Relaxed surfaces of SnThTe3 (Pnma)

Miller indices refer to the conventional cell with roughly a = 11.0 Å, b = 4.3 Å, c = 16.4 Å. A slab's termination, or an adsorbate's site, needn't be the most stable one. Unless it was free, the lattice is the bulk crystal's, which may come from another functional.

A (001) slab (4 Sn, 12 Te and 4 Th atoms), relaxed in r2SCAN+rVV10:
20
Lattice="4.4313 0 0 0 11.3159 0 0 0 30.1148" pbc="T T F"
Te 1.108 9.203 7.797
Sn 3.323 10.763 9.052
Te 3.323 5.578 9.252
Th 1.108 7.504 10.352
Te 1.108 1.778 10.823
Te 3.323 9.356 11.626
Th 3.323 3.768 11.826
Te 1.108 5.669 12.942
Sn 1.108 0.615 13.588
Te 3.323 2.344 14.576
Te 3.323 8.002 15.538
Sn 1.108 6.273 16.527
Te 1.108 0.011 17.173
Th 3.323 9.426 18.289
Te 3.323 3.698 18.489
Te 1.108 7.436 19.292
Th 1.108 1.846 19.762
Te 3.323 11.236 20.863
Sn 3.323 5.105 21.063
Te 1.108 3.545 22.318

A (103) slab (12 Sn, 36 Te and 12 Th atoms), relaxed in r2SCAN+rVV10:
60
Lattice="4.4313 0 0 0 37.319 0 0 0 33.9256" pbc="T T F"
Te 3.323 1.618 7.482
Sn 1.108 37.046 8.048
Te 1.108 4.366 10.389
Th 3.323 2.148 10.536
Te 1.108 18.728 10.464
Te 3.323 22.895 10.557
Te 1.108 26.847 10.853
Te 1.108 37.278 10.942
Th 3.323 20.169 12.126
Te 3.323 11.85 12.424
Th 1.108 24.173 12.367
Sn 1.108 16.658 12.602
Sn 3.323 27.677 12.678
Sn 1.108 9.876 12.817
Th 1.108 4.801 13.511
Te 3.323 7.022 13.547
Te 3.323 2.604 13.658
Te 1.108 21.441 13.951
Te 3.323 17.827 14.188
Te 3.323 25.257 14.334
Te 1.108 36.698 15.042
Te 3.323 32.683 15.157
Te 1.108 14.344 15.329
Te 1.108 28.87 15.327
Th 3.323 12.133 15.484
Te 1.108 9.922 15.752
Te 1.108 4.77 16.61
Sn 3.323 6.752 16.557
Sn 3.323 0.449 16.726
Th 1.108 34.154 16.793
Th 3.323 30.19 17.133
Sn 1.108 26.576 17.199
Te 3.323 22.256 17.316
Sn 1.108 20.273 17.369
Te 3.323 17.103 18.173
Th 1.108 14.892 18.442
Te 3.323 12.682 18.597
Te 3.323 35.474 18.599
Te 1.108 31.661 18.769
Te 3.323 27.646 18.884
Te 1.108 1.768 19.592
Te 1.108 9.199 19.737
Te 3.323 5.584 19.975
Te 1.108 24.421 20.267
Te 1.108 20.003 20.379
Th 3.323 22.224 20.415
Sn 3.323 17.149 21.109
Sn 1.108 36.668 21.247
Sn 3.323 10.367 21.324
Te 1.108 15.175 21.501
Th 3.323 2.852 21.559
Th 1.108 6.856 21.799
Te 3.323 27.066 22.983
Te 3.323 0.178 23.073
Te 1.108 4.13 23.369
Th 1.108 24.877 23.389
Te 3.323 8.298 23.462
Te 3.323 22.659 23.537
Sn 3.323 27.298 25.877
Te 1.108 25.407 26.444

A (102) slab (8 Sn, 24 Te and 8 Th atoms), relaxed in r2SCAN+rVV10 with the first 22 atoms held:
40
Lattice="4.4313 0 0 0 27.4309 0 0 0 32.5206" pbc="T T F"
Te 1.108 14.716 12.009
Te 3.323 25.703 12.873
Te 1.108 1.728 14.204
Te 3.323 12.715 15.069
Th 1.108 14.929 15.146
Te 3.323 5.733 15.25
Sn 1.108 20.209 15.155
Te 3.323 22.206 15.266
Te 3.323 17.139 15.365
Te 1.108 9.325 15.838
Sn 1.108 26.617 15.812
Th 3.323 2.731 16.185
Th 1.108 6.605 17.287
Te 3.323 0.011 17.634
Sn 3.323 10.15 17.66
Te 1.108 19.628 18.106
Te 1.108 3.603 18.222
Te 1.108 14.561 18.206
Sn 3.323 16.558 18.316
Th 3.323 21.838 18.326
Te 1.108 24.052 18.403
Te 3.323 7.608 19.268
Te 1.108 19.861 7.933
Te 3.323 12.713 8.841
Te 3.323 23.934 8.766
Sn 1.108 10.742 8.951
Te 1.108 0.269 9.582
Sn 1.108 17.457 9.665
Th 3.323 20.988 9.832
Th 1.108 24.875 10.776
Te 3.323 18.309 11.438
Sn 3.323 0.869 11.495
Te 1.108 10.282 11.835
Th 3.323 12.497 11.939
Te 1.108 21.909 11.85
Te 3.323 21.955 21.473
Te 3.323 26.4 21.469
Th 1.108 24.177 21.563
Sn 3.323 26.223 24.368
Te 1.108 24.273 24.663
